Relaxed structures: Im-3m Na(110) on P6/mmm La10Si8O3(10-10)

8 cells of Na(110) on 2 of La10Si8O3(10-10), with [3-31] along [0001]; the film is strained by +3.9% and −0.8% in the plane and −1.2% along its normal. The learned potential PET-MAD placed the film on the substrate, for up to three pairs of terminations. DFT then relaxed up to 6 Å on each side of the interface, with the rest of the substrate held and the rest of the film rigid, and the same atoms of each slab alone.

The interface (La40Na32O12Si32), relaxed in r2SCAN+rVV10:
116
Lattice="9.3251 0 0 0 10.943 0 0 0 43.2" pbc="T T F"
La 2.332 5.473 7.328
La 6.994 5.473 7.328
Si 2.328 2.28 7.448
Si 6.991 2.28 7.448
Si 2.331 8.652 7.441
Si 6.993 8.652 7.441
La -0.001 0.001 7.554
La 4.662 0.001 7.554
O 4.656 5.468 7.905
O 9.319 5.468 7.905
La 0.002 3.479 9.376
La 4.665 3.479 9.376
La -0.001 7.466 9.382
La 4.662 7.466 9.382
Si 2.332 1.182 9.504
Si 6.994 1.182 9.504
Si 2.33 9.749 9.497
Si 6.992 9.749 9.497
Si 2.326 5.471 10.579
Si 6.989 5.471 10.579
La 4.662 10.942 11.432
La 9.324 10.942 11.432
O 0 2.736 12.189
La 2.331 2.736 12.189
O 4.663 2.736 12.189
La 6.994 2.736 12.189
O 0 8.207 12.189
La 2.331 8.207 12.189
O 4.663 8.207 12.189
La 6.994 8.207 12.189
La 0 5.471 12.946
La 4.663 5.471 12.946
Si 2.331 0 13.768
Si 6.994 0 13.768
La 0 2.023 14.936
La 4.663 2.023 14.936
Si 2.331 4.281 14.865
Si 6.994 4.281 14.865
Si 2.331 6.662 14.865
Si 6.994 6.662 14.865
La 0 8.92 14.936
La 4.663 8.92 14.936
O 0 0 16.927
La 2.331 0 16.927
O 4.663 0 16.927
La 6.994 0 16.927
Si 2.331 3.091 16.927
Si 6.994 3.091 16.927
La 0 5.471 16.927
La 4.663 5.471 16.927
Si 2.331 7.852 16.927
Si 6.994 7.852 16.927
La 0 2.023 18.918
La 4.663 2.023 18.918
La 0 8.92 18.918
La 4.663 8.92 18.918
Si 2.331 4.281 18.989
Si 6.994 4.281 18.989
Si 2.331 6.662 18.989
Si 6.994 6.662 18.989
Si 2.332 -0.001 20.123
Si 6.993 0 20.106
La 4.666 5.471 20.927
La 9.321 5.472 20.926
La 6.993 2.695 21.643
La 6.993 8.248 21.643
La 2.33 2.719 21.665
La 2.333 8.223 21.666
O 4.664 2.953 21.856
O 9.321 2.957 21.852
O 4.666 7.986 21.856
O 9.322 7.995 21.854
La 4.654 0.001 22.594
La 0.006 10.94 22.591
Si 6.994 5.472 23.334
Si 2.331 5.471 23.374
La 4.694 3.478 24.295
La 9.289 3.482 24.291
La 4.698 7.46 24.296
La 9.293 7.466 24.292
Si 2.321 1.222 24.425
Si 6.994 1.21 24.426
Si 2.337 9.721 24.426
Si 6.991 9.733 24.426
Na 4.507 0.071 26.264
Na 0.141 10.878 26.259
Na 2.256 2.985 27.187
Na 2.372 7.97 27.188
Na 7.102 2.243 27.341
Na 6.859 8.718 27.345
Na 8.738 5.625 27.63
Na 5.129 5.33 27.662
Na 1.002 1.251 29.993
Na 3.631 9.683 29.996
Na 4.575 2.629 30.055
Na 2.295 5.472 30.095
Na 0.05 8.315 30.054
Na 6.976 0.004 30.18
Na 8.076 3.99 30.367
Na 5.888 6.953 30.369
Na 4.06 0.685 33.035
Na 7.557 2.053 33.035
Na 1.729 3.421 33.035
Na 5.226 4.789 33.035
Na 8.723 6.157 33.035
Na 2.895 7.524 33.035
Na 6.391 8.892 33.035
Na 0.563 10.26 33.035
Na 6.974 0.005 35.953
Na 1.146 1.373 35.953
Na 4.643 2.741 35.953
Na 8.14 4.109 35.953
Na 2.312 5.477 35.953
Na 5.809 6.845 35.953
Na 9.306 8.212 35.953
Na 3.478 9.58 35.953

The strained slab of Im-3m Na(110) alone (Na32), relaxed in r2SCAN+rVV10:
32
Lattice="9.3251 0 0 0 10.943 0 0 0 22.4" pbc="T T F"
Na 7.545 2.066 6.847
Na 1.73 3.423 6.841
Na 2.88 7.539 6.849
Na 6.381 8.885 6.849
Na 0.554 10.271 6.844
Na 4.057 0.685 6.856
Na 5.205 4.799 6.863
Na 8.713 6.148 6.863
Na 6.972 0 9.714
Na 1.151 1.37 9.712
Na 4.642 2.737 9.722
Na 8.136 4.1 9.724
Na 2.308 5.471 9.711
Na 5.806 6.84 9.724
Na 9.305 8.208 9.716
Na 3.479 9.57 9.721
Na 4.059 0.687 12.64
Na 7.555 2.055 12.64
Na 1.727 3.423 12.64
Na 5.224 4.791 12.64
Na 8.721 6.158 12.64
Na 2.893 7.526 12.64
Na 6.39 8.894 12.64
Na 0.562 10.262 12.64
Na 6.973 0.007 15.559
Na 1.145 1.375 15.559
Na 4.641 2.743 15.559
Na 8.139 4.111 15.559
Na 2.31 5.479 15.559
Na 5.807 6.846 15.559
Na 9.304 8.214 15.559
Na 3.476 9.582 15.559

The interface (La40Na32O12Si32), relaxed in r2SCAN+rVV10:
116
Lattice="9.3251 0 0 0 10.943 0 0 0 43.2" pbc="T T F"
Si 2.324 1.174 7.494
Si 6.986 1.174 7.494
La 4.66 3.403 7.545
La 9.322 3.403 7.545
La 0.006 7.531 7.531
La 4.669 7.531 7.531
Si 2.327 9.74 7.475
Si 6.989 9.74 7.475
Si 2.32 5.46 8.386
Si 6.982 5.46 8.386
La 4.659 10.933 9.168
La 9.321 10.933 9.168
O 4.659 2.969 9.886
O 9.321 2.969 9.886
O 0 7.975 9.872
O 4.662 7.975 9.872
La 2.324 2.675 10.168
La 6.987 2.675 10.168
La 2.329 8.261 10.163
La 6.992 8.261 10.163
La 4.661 5.471 10.845
La 9.323 5.471 10.845
Si 2.323 10.94 11.719
Si 6.986 10.94 11.719
Si 2.331 4.281 12.811
Si 6.994 4.281 12.811
Si 2.331 6.662 12.811
Si 6.994 6.662 12.811
La 0 2.023 12.882
La 4.663 2.023 12.882
La 0 8.92 12.882
La 4.663 8.92 12.882
O 0 0 14.873
La 2.331 0 14.873
O 4.663 0 14.873
La 6.994 0 14.873
Si 2.331 3.091 14.873
Si 6.994 3.091 14.873
La 0 5.471 14.873
La 4.663 5.471 14.873
Si 2.331 7.852 14.873
Si 6.994 7.852 14.873
La 0 2.023 16.864
La 4.663 2.023 16.864
Si 2.331 4.281 16.935
Si 6.994 4.281 16.935
Si 2.331 6.662 16.935
Si 6.994 6.662 16.935
La 0 8.92 16.864
La 4.663 8.92 16.864
Si 2.331 0 18.032
Si 6.994 0 18.032
La 0 5.471 18.855
La 4.663 5.471 18.855
O 0 2.736 19.611
La 2.331 2.736 19.611
O 4.663 2.736 19.611
La 6.994 2.736 19.611
O 0 8.207 19.611
La 2.331 8.207 19.611
O 4.663 8.207 19.611
La 6.994 8.207 19.611
La 0 0 20.372
La 4.663 0 20.373
Si 2.332 5.471 21.218
Si 6.994 5.471 21.219
Si 2.333 1.187 22.3
Si 6.993 1.19 22.303
Si 2.333 9.752 22.302
Si 6.993 9.755 22.299
La 0.002 3.495 22.427
La 4.662 3.496 22.429
La 0.003 7.449 22.424
La 4.661 7.446 22.431
O 0.004 5.475 23.856
O 4.661 5.468 23.867
La 0.002 0.003 24.151
La 4.661 10.94 24.156
Si 2.33 2.272 24.424
Si 6.997 2.272 24.433
Si 2.335 8.668 24.431
Si 6.99 8.671 24.424
La 2.329 5.47 24.509
La 6.999 5.471 24.495
Na 4.633 2.934 26.448
Na 9.303 8.052 26.434
Na 0.035 2.864 26.518
Na 4.692 8.006 26.52
Na 6.984 0.027 26.933
Na 2.342 10.867 26.97
Na 7.107 5.339 28.1
Na 2.146 5.591 28.174
Na 9.048 0.53 29.845
Na 2.837 2.225 29.84
Na 6.31 2.696 29.928
Na 7.773 7.99 29.91
Na 5.025 10.183 29.863
Na 1.91 8.626 29.958
Na 4.593 6.029 30.226
Na 0.113 4.553 30.351
Na 5.858 1.224 32.925
Na 0.03 2.592 32.925
Na 3.527 3.96 32.925
Na 7.024 5.328 32.925
Na 1.195 6.696 32.925
Na 4.692 8.063 32.925
Na 8.189 9.431 32.925
Na 2.361 10.799 32.925
Na 8.772 0.544 35.843
Na 2.944 1.912 35.843
Na 6.441 3.28 35.843
Na 0.613 4.648 35.843
Na 4.11 6.016 35.843
Na 7.607 7.383 35.843
Na 1.778 8.751 35.843
Na 5.275 10.119 35.843

The interface (La40Na32O12Si32), relaxed in r2SCAN+rVV10:
116
Lattice="9.3251 0 0 0 10.943 0 0 0 43.2" pbc="T T F"
La 2.336 8.602 7.142
La 6.998 8.602 7.142
O 0.006 8.011 7.314
O 4.668 8.011 7.314
La 0.006 5.757 7.922
La 4.668 5.757 7.922
Si 2.323 0.007 8.837
Si 6.985 0.007 8.837
Si 2.333 4.306 9.546
Si 6.996 4.306 9.546
La -0.001 1.981 9.715
La 4.662 1.981 9.715
Si 2.337 6.714 9.679
Si 6.999 6.714 9.679
La 0.002 8.977 9.867
La 4.664 8.977 9.867
Si 2.331 3.156 11.681
Si 6.994 3.156 11.681
La 0.001 5.479 11.738
La 4.663 5.479 11.738
Si 2.333 7.87 11.786
Si 6.995 7.87 11.786
La 2.328 0.04 11.857
La 6.991 0.04 11.857
O -0.001 0.056 11.87
O 4.662 0.056 11.87
La 0 2.023 13.744
La 4.663 2.023 13.744
La 0 8.92 13.744
La 4.663 8.92 13.744
Si 2.331 4.281 13.815
Si 6.994 4.281 13.815
Si 2.331 6.662 13.815
Si 6.994 6.662 13.815
Si 2.331 0 14.912
Si 6.994 0 14.912
La 0 5.471 15.735
La 4.663 5.471 15.735
O 0 2.736 16.491
La 2.331 2.736 16.491
O 4.663 2.736 16.491
La 6.994 2.736 16.491
O 0 8.207 16.491
La 2.331 8.207 16.491
O 4.663 8.207 16.491
La 6.994 8.207 16.491
La 0 0 17.248
La 4.663 0 17.248
Si 2.331 5.471 18.071
Si 6.994 5.471 18.071
Si 2.331 1.19 19.168
Si 6.994 1.19 19.168
La 0 3.448 19.239
La 4.663 3.448 19.239
La 0 7.495 19.239
La 4.663 7.495 19.239
Si 2.331 9.752 19.168
Si 6.994 9.752 19.168
O 4.663 5.531 21.041
O 0.001 5.533 21.066
La 0 0.004 21.221
La 4.664 0 21.226
Si 2.342 2.37 21.214
Si 6.987 2.371 21.214
La 2.34 5.457 21.237
La 6.986 5.463 21.233
Si 2.336 8.578 21.24
Si 6.987 8.578 21.241
La 4.653 7.51 23.146
La 9.321 7.497 23.096
La 0.005 3.414 23.213
Si 2.348 1.176 23.297
Si 6.988 1.173 23.3
La 4.673 3.397 23.281
Si 2.326 9.72 23.335
Si 6.998 9.717 23.338
Si 2.338 5.41 24.327
Si 7.001 5.378 24.321
La 0.005 0.146 24.989
La 4.663 0.126 25.049
O 0.019 2.529 25.55
O 4.682 2.454 25.746
Na 7.011 7.974 25.906
Na 2.178 8.073 25.951
La 2.293 2.948 26.086
La 7.079 2.912 26.099
Na 4.688 5.637 26.411
Na 0.003 5.792 26.458
Na 4.391 8.693 28.101
Na 7.458 10.198 28.096
Na 4.747 1.578 28.227
Na 1.709 10.818 28.226
Na 3.015 6.08 29.897
Na 9.028 4.851 29.987
Na 5.649 3.936 30.286
Na 6.715 7.471 30.268
Na 8.037 1.271 30.376
Na 2.167 2.439 30.379
Na 0.738 8.713 30.362
Na 4.499 10.456 30.765
Na 1.512 0.217 33.216
Na 5.009 1.585 33.216
Na 8.506 2.953 33.216
Na 2.677 4.32 33.216
Na 6.174 5.688 33.216
Na 0.346 7.056 33.216
Na 3.843 8.424 33.216
Na 7.34 9.792 33.216
Na 7.923 0.905 36.135
Na 2.095 2.273 36.135
Na 5.592 3.64 36.135
Na 9.089 5.008 36.135
Na 3.26 6.376 36.135
Na 6.757 7.744 36.135
Na 0.929 9.112 36.135
Na 4.426 10.48 36.135
